Relaxed structures: Cmcm Y3Ge4(001) on Fm-3m KF(100)

5 cells of Y3Ge4(001) on 8 of KF(100), with [010] along [010]; the film is strained by +3.8% and −0.8% in the plane and −1.0% along its normal. The learned potential PET-MAD placed the film on the substrate, for up to three pairs of terminations. DFT then relaxed up to 6 Å on each side of the interface, with the rest of the substrate held and the rest of the film rigid, and the same atoms of each slab alone.

The interface (56 F, 40 Ge, 56 K and 30 Y atoms), relaxed in r2SCAN+rVV10:
182
Lattice="-7.4622 7.4622 0 -3.7311 -11.1933 0 0 0 44.8" pbc="T T F"
K -3.731 -7.463 6.671
F -5.597 -5.598 6.693
F -1.866 -5.598 6.693
K -7.462 -3.731 6.671
K -3.731 -3.731 6.671
F -9.328 -1.867 6.693
F -5.597 -1.867 6.693
F -1.866 -1.867 6.693
K -7.462 0 6.671
K -3.731 0 6.671
K 0 0 6.671
F -5.597 1.864 6.693
F -1.866 1.864 6.693
K -7.462 3.731 6.671
K -3.731 3.731 6.671
F -5.597 5.595 6.693
K -5.588 -9.32 9.317
F -7.459 -7.457 9.305
F -3.728 -7.457 9.305
K -9.319 -5.589 9.317
K -5.588 -5.589 9.317
F -11.19 -3.726 9.305
F -7.459 -3.726 9.305
F -3.727 -3.726 9.305
K -9.319 -1.858 9.317
K -5.588 -1.858 9.317
K -1.857 -1.858 9.317
F -7.459 0.005 9.305
F -3.727 0.005 9.305
K -9.319 1.873 9.317
K -5.588 1.873 9.317
F -7.459 3.736 9.305
K -3.731 -7.462 11.961
F -5.597 -5.597 11.961
F -1.866 -5.597 11.961
K -7.462 -3.731 11.961
K -3.731 -3.731 11.961
F -9.328 -1.866 11.961
F -5.597 -1.866 11.961
F -1.866 -1.866 11.961
K -7.462 0 11.961
K -3.731 0 11.961
K 0 0 11.961
F -5.597 1.866 11.961
F -1.866 1.866 11.961
K -7.462 3.731 11.961
K -3.731 3.731 11.961
F -5.597 5.597 11.961
F -3.731 -7.462 14.599
K -5.597 -5.597 14.599
K -1.866 -5.597 14.599
F -7.462 -3.731 14.599
F -3.731 -3.731 14.599
K -9.328 -1.866 14.599
K -5.597 -1.866 14.599
K -1.866 -1.866 14.599
F -7.462 0 14.599
F -3.731 0 14.599
F 0 0 14.599
K -5.597 1.866 14.599
K -1.866 1.866 14.599
F -7.462 3.731 14.599
F -3.731 3.731 14.599
K -5.597 5.597 14.599
K -3.731 -7.462 17.237
F -5.597 -5.597 17.237
F -1.866 -5.597 17.237
K -7.462 -3.731 17.237
K -3.731 -3.731 17.237
F -9.328 -1.866 17.237
F -5.597 -1.866 17.237
F -1.866 -1.866 17.237
K -7.462 0 17.237
K -3.731 0 17.237
K 0 0 17.237
F -5.597 1.866 17.237
F -1.866 1.866 17.237
K -7.462 3.731 17.237
K -3.731 3.731 17.237
F -5.597 5.597 17.237
F -3.73 -11.191 19.827
K -9.366 -5.552 19.84
K -1.879 -1.928 19.805
K -9.262 -1.849 19.803
K -1.882 1.884 19.796
F -7.535 -7.386 19.882
F -3.652 -7.404 19.882
K -5.59 -5.689 19.861
K -1.859 -5.515 19.944
F -7.404 -3.825 19.912
K -5.676 -1.869 19.942
F -3.787 -0.076 19.881
K -5.502 1.863 19.859
F -7.364 3.679 19.914
F -3.848 -3.77 19.993
F -7.419 0.121 19.987
F -5.671 -9.249 22.192
F -9.203 -2.099 22.203
F -1.622 -1.974 22.205
K -3.431 -7.877 22.546
K -3.321 -0.295 22.545
K -3.889 -11.027 22.599
K -7.677 -3.904 22.641
K -7.268 3.971 22.64
K -4.098 -3.874 23.189
K -7.3 0.39 23.187
K -7.236 -7.666 23.424
F -9.674 -5.227 23.499
F -1.74 -4.821 23.519
F -6.346 -1.965 23.519
F -4.932 -6.447 23.777
F -4.725 1.227 23.78
Y -9.746 -5.152 25.738
Y -1.558 -4.504 25.732
Y -6.667 -2.147 25.734
Ge -4.574 -10.311 25.773
Y -4.553 -7.245 25.834
Ge -6.765 -5.092 25.845
Y -3.917 0.854 25.834
Ge -6.07 3.061 25.848
Ge -3.659 -2.153 25.87
Ge -9.003 -0.045 25.874
Ge -5.66 -9.233 27.779
Ge -2.633 -6.28 27.818
Ge -7.89 -4.012 27.808
Ge -4.883 -1.066 27.816
Ge -7.152 4.185 27.808
Y -7.709 -7.177 27.862
Y -4.691 -4.198 27.892
Y -9.96 -1.986 27.872
Y -1.709 -1.193 27.867
Y -6.958 0.999 27.895
Ge -4.486 -10.414 29.849
Ge -6.722 -5.196 29.841
Ge -5.97 3.021 29.84
Ge -3.703 -2.212 29.864
Ge -8.955 -0.001 29.865
Y -4.543 -7.356 30.008
Y -9.766 -5.12 30.014
Y -1.545 -4.38 30.019
Y -6.773 -2.15 30.017
Y -3.796 0.851 30.009
Ge -7.323 -7.569 31.358
Ge -4.338 -4.584 31.358
Ge -9.562 -2.345 31.358
Ge -1.353 -1.599 31.358
Ge -6.577 0.64 31.358
Y -4.842 -10.029 32.733
Y -7.081 -4.806 32.733
Y -4.096 -1.821 32.733
Y -9.319 0.418 32.733
Y -6.335 3.403 32.733
Ge -4.925 -6.972 32.9
Ge -10.148 -4.733 32.9
Ge -1.94 -3.987 32.9
Ge -7.163 -1.748 32.9
Ge -4.178 1.237 32.9
Y -6.95 -7.93 34.822
Y -3.965 -4.945 34.822
Y -9.188 -2.706 34.822
Y -0.98 -1.96 34.822
Y -6.204 0.279 34.822
Ge -3.747 -8.146 34.932
Ge -8.971 -5.907 34.932
Ge -5.986 -2.923 34.932
Ge -3.001 0.062 34.932
Ge -8.224 2.301 34.932
Ge -4.941 -6.956 36.846
Ge -10.164 -4.718 36.846
Ge -1.956 -3.972 36.846
Ge -7.179 -1.733 36.846
Ge -4.195 1.252 36.846
Y -4.825 -10.057 37.049
Y -7.064 -4.834 37.049
Y -4.079 -1.849 37.049
Y -9.302 0.39 37.049
Y -6.317 3.375 37.049
Ge -6.901 -7.981 38.137
Ge -3.916 -4.996 38.137
Ge -9.14 -2.758 38.137
Ge -0.932 -2.011 38.137
Ge -6.155 0.227 38.137

The strained slab of Cmcm Y3Ge4(001) alone (40 Ge and 30 Y atoms), relaxed in r2SCAN+rVV10:
70
Lattice="-7.4622 7.4622 0 -3.7311 -11.1933 0 0 0 25.6" pbc="T T F"
Ge -4.525 -10.361 6.633
Ge -6.763 -5.137 6.633
Ge -3.779 -2.152 6.633
Ge -9.002 0.086 6.633
Ge -6.017 3.071 6.633
Y -4.526 -7.38 6.67
Y -9.749 -5.142 6.67
Y -1.54 -4.396 6.67
Y -6.764 -2.157 6.67
Y -3.78 0.829 6.67
Ge -5.63 -9.261 8.635
Ge -2.646 -6.276 8.635
Ge -7.869 -4.038 8.635
Ge -4.884 -1.053 8.635
Ge -7.123 4.171 8.635
Y -7.692 -7.191 8.7
Y -4.708 -4.206 8.7
Y -9.931 -1.968 8.699
Y -1.723 -1.221 8.699
Y -6.947 1.017 8.7
Ge -4.469 -10.426 10.684
Ge -6.708 -5.203 10.684
Ge -3.723 -2.218 10.684
Ge -8.947 0.021 10.684
Ge -5.962 3.006 10.684
Y -4.534 -7.366 10.835
Y -9.757 -5.128 10.835
Y -1.549 -4.381 10.835
Y -6.773 -2.143 10.835
Y -3.788 0.842 10.835
Ge -7.315 -7.577 12.185
Ge -4.33 -4.592 12.185
Ge -9.554 -2.353 12.185
Ge -1.345 -1.607 12.185
Ge -6.569 0.632 12.185
Y -4.834 -10.037 13.56
Y -7.072 -4.814 13.56
Y -4.088 -1.829 13.56
Y -9.311 0.41 13.56
Y -6.326 3.395 13.56
Ge -4.916 -6.979 13.727
Ge -10.14 -4.741 13.727
Ge -1.931 -3.995 13.727
Ge -7.155 -1.756 13.727
Ge -4.17 1.229 13.727
Y -6.941 -7.938 15.649
Y -3.957 -4.953 15.649
Y -9.18 -2.714 15.649
Y -0.972 -1.968 15.649
Y -6.195 0.271 15.649
Ge -3.739 -8.154 15.76
Ge -8.962 -5.915 15.76
Ge -5.978 -2.931 15.76
Ge -2.993 0.054 15.76
Ge -8.216 2.293 15.76
Ge -4.933 -6.964 17.673
Ge -10.156 -4.726 17.673
Ge -1.948 -3.98 17.673
Ge -7.171 -1.741 17.673
Ge -4.186 1.244 17.673
Y -4.817 -10.065 17.876
Y -7.056 -4.842 17.876
Y -4.071 -1.857 17.876
Y -9.294 0.382 17.876
Y -6.309 3.367 17.876
Ge -6.893 -7.989 18.964
Ge -3.908 -5.004 18.964
Ge -9.132 -2.766 18.964
Ge -0.923 -2.019 18.964
Ge -6.147 0.219 18.964

The interface (56 F, 40 Ge, 56 K and 30 Y atoms), relaxed in r2SCAN+rVV10:
182
Lattice="-7.4622 7.4622 0 -3.7311 -11.1933 0 0 0 44.8" pbc="T T F"
K -3.731 -7.463 6.715
F -5.597 -5.598 6.737
F -1.866 -5.598 6.737
K -7.462 -3.731 6.715
K -3.731 -3.731 6.715
F -9.328 -1.867 6.737
F -5.597 -1.867 6.737
F -1.866 -1.867 6.737
K -7.462 0 6.715
K -3.731 0 6.715
K 0 0 6.715
F -5.597 1.864 6.737
F -1.866 1.864 6.737
K -7.462 3.731 6.715
K -3.731 3.731 6.715
F -5.597 5.595 6.737
F -7.459 -7.457 9.349
F -3.728 -7.457 9.349
F -11.19 -3.726 9.349
F -7.459 -3.726 9.349
F -3.727 -3.726 9.349
F -7.459 0.005 9.349
F -3.727 0.005 9.349
F -7.459 3.736 9.349
K -5.588 -9.32 9.361
K -9.319 -5.589 9.361
K -5.588 -5.589 9.361
K -9.319 -1.858 9.361
K -5.588 -1.858 9.361
K -1.857 -1.858 9.361
K -9.319 1.873 9.361
K -5.588 1.873 9.361
K -3.731 -7.462 12.005
F -5.597 -5.597 12.005
F -1.866 -5.597 12.005
K -7.462 -3.731 12.005
K -3.731 -3.731 12.005
F -9.328 -1.866 12.005
F -5.597 -1.866 12.005
F -1.866 -1.866 12.005
K -7.462 0 12.005
K -3.731 0 12.005
K 0 0 12.005
F -5.597 1.866 12.005
F -1.866 1.866 12.005
K -7.462 3.731 12.005
K -3.731 3.731 12.005
F -5.597 5.597 12.005
F -3.731 -7.462 14.643
K -5.597 -5.597 14.643
K -1.866 -5.597 14.643
F -7.462 -3.731 14.643
F -3.731 -3.731 14.643
K -9.328 -1.866 14.643
K -5.597 -1.866 14.643
K -1.866 -1.866 14.643
F -7.462 0 14.643
F -3.731 0 14.643
F 0 0 14.643
K -5.597 1.866 14.643
K -1.866 1.866 14.643
F -7.462 3.731 14.643
F -3.731 3.731 14.643
K -5.597 5.597 14.643
K -3.731 -7.462 17.282
F -5.597 -5.597 17.282
F -1.866 -5.597 17.282
K -7.462 -3.731 17.282
K -3.731 -3.731 17.282
F -9.328 -1.866 17.282
F -5.597 -1.866 17.282
F -1.866 -1.866 17.282
K -7.462 0 17.282
K -3.731 0 17.282
K 0 0 17.282
F -5.597 1.866 17.282
F -1.866 1.866 17.282
K -7.462 3.731 17.282
K -3.731 3.731 17.282
F -5.597 5.597 17.282
K -5.612 -9.308 19.894
F -3.695 -7.509 19.934
K -5.577 -5.604 19.926
K -1.894 -5.592 19.895
F -7.496 -3.704 19.933
F -3.692 -3.67 19.94
K -9.336 -1.871 19.866
K -5.596 -1.866 19.902
K -1.841 -1.844 19.905
K -5.621 1.832 19.904
F -3.793 3.699 19.943
K -5.604 5.593 19.901
F -3.73 -11.176 19.962
F -7.489 -0.013 19.958
F -3.73 -0.005 19.961
F -7.463 3.72 19.971
F -1.883 -5.554 22.342
F -1.953 1.877 22.339
F -5.559 -5.592 22.438
F -5.614 -1.825 22.365
F -5.647 5.591 22.367
K -7.424 -7.34 22.629
K -3.793 -3.732 22.647
K -7.39 -3.801 22.737
K -11.124 -3.632 22.701
K -7.647 -0.147 22.687
K -3.824 -7.401 22.933
K -7.485 3.664 22.945
K -3.731 0.032 22.988
F -9.248 -2.036 23.726
F -1.456 -1.656 23.815
F -5.942 1.34 23.858
Ge -4.932 -9.476 25.696
Ge -9.331 1.06 25.719
Ge -4.253 -1.359 25.947
Ge -7.12 -4.263 26.04
Y -9.283 -2.066 25.952
Y -1.196 -1.422 26.004
Y -6.222 1.025 26.022
Ge -6.265 4.116 25.972
Y -7.021 -7.289 26.404
Y -4.109 -4.357 26.396
Ge -4.008 -7.355 26.882
Ge -3.342 0.897 27.016
Ge -8.545 3.188 27.041
Ge -9.458 -4.862 27.3
Ge -6.477 -1.932 27.254
Y -4.551 -9.827 28.77
Y -9.003 0.652 28.779
Y -3.836 -1.547 28.905
Y -6.087 3.66 28.915
Y -6.846 -4.521 28.983
Ge -3.76 -4.607 29.147
Ge -9.014 -2.341 29.068
Ge -0.805 -1.621 29.072
Ge -6.005 0.637 29.078
Ge -6.747 -7.598 29.151
Y -4.711 -6.646 31.012
Ge -7.907 -6.456 31.013
Y -9.934 -4.408 31.012
Y -1.726 -3.661 31.012
Ge -4.922 -3.471 31.013
Y -6.949 -1.423 31.012
Ge -10.145 -1.233 31.013
Ge -1.937 -0.486 31.013
Y -3.965 1.562 31.012
Ge -7.16 1.752 31.013
Ge -6.738 -7.591 32.994
Ge -3.753 -4.606 32.994
Ge -8.976 -2.367 32.994
Ge -0.768 -1.621 32.994
Ge -5.991 0.618 32.994
Y -4.582 -9.754 33.165
Y -6.821 -4.53 33.165
Y -3.836 -1.545 33.165
Y -9.059 0.693 33.165
Y -6.074 3.678 33.165
Ge -4.339 -7.01 34.544
Ge -9.563 -4.771 34.544
Ge -1.354 -4.025 34.544
Ge -6.578 -1.786 34.544
Ge -3.593 1.199 34.544
Y -7.077 -7.261 35.916
Y -4.092 -4.276 35.916
Y -9.316 -2.038 35.916
Y -1.107 -1.291 35.916
Y -6.331 0.947 35.916
Ge -4.92 -9.42 36.067
Ge -7.159 -4.197 36.067
Ge -4.174 -1.212 36.067
Ge -9.398 1.027 36.067
Ge -6.413 4.012 36.067
Y -3.921 -7.433 38.019
Y -9.145 -5.194 38.019
Y -6.16 -2.209 38.019
Y -3.175 0.776 38.019
Y -8.398 3.014 38.019
Ge -3.862 -10.48 38.106
Ge -6.101 -5.257 38.106
Ge -3.116 -2.272 38.106
Ge -8.34 -0.033 38.106
Ge -5.355 2.952 38.106

The strained slab of Cmcm Y3Ge4(001) alone (40 Ge and 30 Y atoms), relaxed in r2SCAN+rVV10:
70
Lattice="-7.4622 7.4622 0 -3.7311 -11.1933 0 0 0 25.6" pbc="T T F"
Ge -4.833 -9.527 6.654
Ge -7.072 -4.302 6.655
Ge -4.087 -1.318 6.655
Ge -9.309 0.92 6.654
Ge -6.327 3.907 6.654
Y -7.046 -7.331 7.11
Y -4.061 -4.345 7.11
Y -9.286 -2.108 7.109
Y -1.077 -1.361 7.11
Y -6.301 0.877 7.11
Ge -4.073 -7.316 7.836
Ge -9.298 -5.077 7.841
Ge -6.313 -2.092 7.84
Ge -3.328 0.893 7.839
Ge -8.552 3.131 7.839
Y -4.629 -9.736 9.733
Y -6.868 -4.512 9.734
Y -3.882 -1.528 9.733
Y -9.106 0.711 9.733
Y -6.121 3.696 9.733
Ge -6.806 -7.553 9.975
Ge -3.821 -4.568 9.975
Ge -9.044 -2.329 9.975
Ge -0.836 -1.583 9.975
Ge -6.059 0.656 9.975
Y -4.773 -6.597 11.871
Ge -7.969 -6.407 11.872
Y -9.996 -4.359 11.871
Y -1.788 -3.612 11.871
Ge -4.984 -3.422 11.872
Y -7.011 -1.374 11.871
Ge -10.207 -1.184 11.872
Ge -1.999 -0.437 11.872
Y -4.027 1.611 11.871
Ge -7.222 1.801 11.872
Ge -6.8 -7.542 13.853
Ge -3.815 -4.557 13.853
Ge -9.038 -2.318 13.853
Ge -0.83 -1.572 13.853
Ge -6.053 0.667 13.853
Y -4.644 -9.705 14.023
Y -6.883 -4.481 14.023
Y -3.898 -1.496 14.023
Y -9.121 0.742 14.023
Y -6.136 3.727 14.023
Ge -4.401 -6.961 15.403
Ge -9.624 -4.722 15.403
Ge -1.416 -3.976 15.403
Ge -6.64 -1.737 15.403
Ge -3.655 1.248 15.403
Y -7.139 -7.212 16.774
Y -4.154 -4.227 16.774
Y -9.377 -1.989 16.774
Y -1.169 -1.242 16.774
Y -6.393 0.996 16.774
Ge -4.982 -9.371 16.926
Ge -7.221 -4.148 16.926
Ge -4.236 -1.163 16.926
Ge -9.46 1.076 16.926
Ge -6.475 4.061 16.926
Y -3.983 -7.384 18.877
Y -9.206 -5.145 18.877
Y -6.221 -2.16 18.877
Y -3.237 0.825 18.877
Y -8.46 3.063 18.877
Ge -3.924 -10.431 18.964
Ge -6.163 -5.208 18.964
Ge -3.178 -2.223 18.964
Ge -8.402 0.016 18.964
Ge -5.417 3.001 18.964

The interface (56 F, 40 Ge, 56 K and 30 Y atoms), relaxed in r2SCAN+rVV10:
182
Lattice="-7.4622 7.4622 0 -3.7311 -11.1933 0 0 0 44.8" pbc="T T F"
K -3.731 -7.463 6.773
F -5.597 -5.598 6.795
F -1.866 -5.598 6.795
K -7.462 -3.731 6.773
K -3.731 -3.731 6.773
F -9.328 -1.867 6.795
F -5.597 -1.867 6.795
F -1.866 -1.867 6.795
K -7.462 0 6.773
K -3.731 0 6.773
K 0 0 6.773
F -5.597 1.864 6.795
F -1.866 1.864 6.795
K -7.462 3.731 6.773
K -3.731 3.731 6.773
F -5.597 5.595 6.795
K -5.588 -9.32 9.419
F -7.459 -7.457 9.406
F -3.728 -7.457 9.406
K -9.319 -5.589 9.419
K -5.588 -5.589 9.419
F -11.19 -3.726 9.406
F -7.459 -3.726 9.406
F -3.727 -3.726 9.406
K -9.319 -1.858 9.419
K -5.588 -1.858 9.419
K -1.857 -1.858 9.419
F -7.459 0.005 9.406
F -3.727 0.005 9.406
K -9.319 1.873 9.419
K -5.588 1.873 9.419
F -7.459 3.736 9.406
K -3.731 -7.462 12.063
F -5.597 -5.597 12.063
F -1.866 -5.597 12.063
K -7.462 -3.731 12.063
K -3.731 -3.731 12.063
F -9.328 -1.866 12.063
F -5.597 -1.866 12.063
F -1.866 -1.866 12.063
K -7.462 0 12.063
K -3.731 0 12.063
K 0 0 12.063
F -5.597 1.866 12.063
F -1.866 1.866 12.063
K -7.462 3.731 12.063
K -3.731 3.731 12.063
F -5.597 5.597 12.063
F -3.731 -7.462 14.701
K -5.597 -5.597 14.701
K -1.866 -5.597 14.701
F -7.462 -3.731 14.701
F -3.731 -3.731 14.701
K -9.328 -1.866 14.701
K -5.597 -1.866 14.701
K -1.866 -1.866 14.701
F -7.462 0 14.701
F -3.731 0 14.701
F 0 0 14.701
K -5.597 1.866 14.701
K -1.866 1.866 14.701
F -7.462 3.731 14.701
F -3.731 3.731 14.701
K -5.597 5.597 14.701
K -3.731 -7.462 17.339
F -5.597 -5.597 17.339
F -1.866 -5.597 17.339
K -7.462 -3.731 17.339
K -3.731 -3.731 17.339
F -9.328 -1.866 17.339
F -5.597 -1.866 17.339
F -1.866 -1.866 17.339
K -7.462 0 17.339
K -3.731 0 17.339
K 0 0 17.339
F -5.597 1.866 17.339
F -1.866 1.866 17.339
K -7.462 3.731 17.339
K -3.731 3.731 17.339
F -5.597 5.597 17.339
K -5.613 -1.859 19.897
F -3.743 -7.463 19.991
K -9.325 -5.573 20.01
K -5.606 -5.608 19.956
K -1.868 -5.595 19.973
F -3.775 -3.694 19.996
K -9.345 -1.863 19.954
K -1.857 -1.866 19.961
F -7.441 -0.028 20.03
F -0.012 0.004 19.972
K -5.602 1.872 19.959
K -1.891 1.858 19.989
F -7.457 3.739 20
F -3.746 3.74 19.964
F -7.428 -3.693 20.061
F -3.776 -0.046 20.063
F -1.885 -5.579 22.542
F -5.61 -5.537 22.498
F -9.297 -1.877 22.478
F -1.943 -1.884 22.503
F -5.586 1.806 22.488
F -9.348 -5.564 22.649
K -3.682 -3.802 22.625
K -0.028 0.028 22.622
F -1.907 1.866 22.585
K -3.761 3.741 22.601
K -3.772 -7.472 22.655
K -7.578 0.087 22.724
K -7.446 3.748 22.669
K -7.521 -3.788 22.778
K -3.679 0.041 22.77
F -5.92 -1.79 24.088
Ge -9.276 -1.57 25.637
Ge -6.166 1.432 25.686
Ge -0.816 -0.985 25.809
Ge -6.656 -7.072 25.883
Ge -3.674 -4.147 25.952
Y -5.977 -1.791 26.189
Ge -6.005 -4.766 26.698
Y -9 -4.817 26.789
Ge -3.022 -1.821 26.788
Y -2.99 1.196 26.823
Y -8.223 3.422 26.835
Y -3.733 -7.024 26.873
Ge -5.127 3.368 26.933
Ge -8.072 0.291 27.041
Ge -3.599 -10.165 27.054
Ge -4.788 -8.986 28.93
Ge -6.99 -3.792 28.863
Ge -4.014 -0.799 28.888
Ge -9.258 1.463 28.929
Ge -6.273 4.441 28.924
Y -6.819 -6.918 29.015
Y -3.867 -3.928 28.996
Y -9.025 -1.737 29.01
Y -0.871 -0.987 29.007
Y -6.057 1.26 28.998
Ge -3.613 -10.139 30.921
Ge -5.852 -4.916 30.921
Ge -2.867 -1.931 30.921
Ge -8.091 0.308 30.921
Ge -5.106 3.293 30.921
Y -3.696 -7.078 31.092
Y -8.92 -4.84 31.092
Y -5.935 -1.855 31.092
Y -2.95 1.13 31.092
Y -8.174 3.369 31.092
Ge -6.454 -7.293 32.45
Ge -3.469 -4.308 32.45
Ge -8.693 -2.069 32.45
Ge -0.485 -1.323 32.45
Ge -5.708 0.916 32.45
Y -3.975 -9.779 33.828
Y -6.213 -4.555 33.828
Y -3.229 -1.57 33.828
Y -8.452 0.668 33.828
Y -5.467 3.653 33.828
Ge -4.054 -6.715 33.974
Ge -9.278 -4.476 33.974
Ge -6.293 -1.491 33.974
Ge -3.308 1.493 33.974
Ge -8.531 3.732 33.974
Ge -2.884 -7.883 36.005
Y -6.05 -7.704 35.97
Ge -8.108 -5.644 36.005
Y -3.066 -4.719 35.97
Ge -5.123 -2.659 36.005
Y -8.289 -2.48 35.97
Ge -2.138 0.326 36.005
Y -5.304 0.505 35.97
Ge -7.362 2.564 36.005
Y -7.543 5.729 35.97
Y -4.01 -9.744 37.99
Ge -4.013 -6.763 38.014
Ge -9.236 -4.524 38.014
Y -6.248 -4.521 37.99
Ge -6.251 -1.54 38.014
Y -3.263 -1.536 37.99
Y -8.487 0.703 37.99
Ge -3.267 1.445 38.014
Ge -8.49 3.684 38.014
Y -5.502 3.688 37.99

The strained slab of Cmcm Y3Ge4(001) alone (40 Ge and 30 Y atoms), relaxed in r2SCAN+rVV10:
70
Lattice="-7.4622 7.4622 0 -3.7311 -11.1933 0 0 0 25.6" pbc="T T F"
Ge -6.915 -6.861 6.652
Ge -3.93 -3.876 6.652
Ge -9.154 -1.638 6.652
Ge -0.946 -0.892 6.652
Ge -6.169 1.347 6.652
Y -3.774 -7.027 7.723
Y -8.997 -4.789 7.723
Y -6.013 -1.804 7.723
Y -3.028 1.181 7.723
Y -8.251 3.42 7.723
Ge -3.651 -10.127 7.941
Ge -5.89 -4.904 7.941
Ge -2.905 -1.919 7.941
Ge -8.129 0.32 7.941
Ge -5.144 3.305 7.941
Ge -4.821 -8.973 9.831
Ge -7.059 -3.749 9.831
Ge -4.075 -0.764 9.831
Ge -9.298 1.474 9.831
Ge -6.313 4.459 9.831
Y -6.857 -6.929 9.971
Y -3.872 -3.944 9.971
Y -9.096 -1.705 9.971
Y -0.887 -0.959 9.971
Y -6.111 1.28 9.971
Ge -3.655 -10.122 11.871
Ge -5.894 -4.898 11.871
Ge -2.909 -1.913 11.871
Ge -8.133 0.325 11.871
Ge -5.148 3.31 11.871
Y -3.738 -7.061 12.042
Y -8.962 -4.823 12.042
Y -5.977 -1.838 12.042
Y -2.992 1.147 12.042
Y -8.216 3.386 12.042
Ge -6.496 -7.276 13.4
Ge -3.511 -4.291 13.4
Ge -8.735 -2.052 13.4
Ge -0.526 -1.306 13.4
Ge -5.75 0.933 13.4
Y -4.017 -9.762 14.779
Y -6.255 -4.538 14.779
Y -3.271 -1.553 14.779
Y -8.494 0.685 14.779
Y -5.509 3.67 14.779
Ge -4.096 -6.698 14.924
Ge -9.319 -4.459 14.924
Ge -6.335 -1.474 14.924
Ge -3.35 1.511 14.924
Ge -8.573 3.749 14.924
Y -6.092 -7.686 16.92
Y -3.107 -4.702 16.92
Y -8.331 -2.463 16.92
Y -5.346 0.522 16.92
Y -7.585 5.746 16.92
Ge -2.926 -7.866 16.955
Ge -8.15 -5.627 16.955
Ge -5.165 -2.642 16.955
Ge -2.18 0.343 16.955
Ge -7.404 2.581 16.955
Y -4.051 -9.727 18.94
Y -6.29 -4.504 18.94
Y -3.305 -1.519 18.94
Y -8.529 0.72 18.94
Y -5.544 3.705 18.94
Ge -4.055 -6.746 18.964
Ge -9.278 -4.507 18.964
Ge -6.293 -1.523 18.964
Ge -3.308 1.462 18.964
Ge -8.532 3.701 18.964
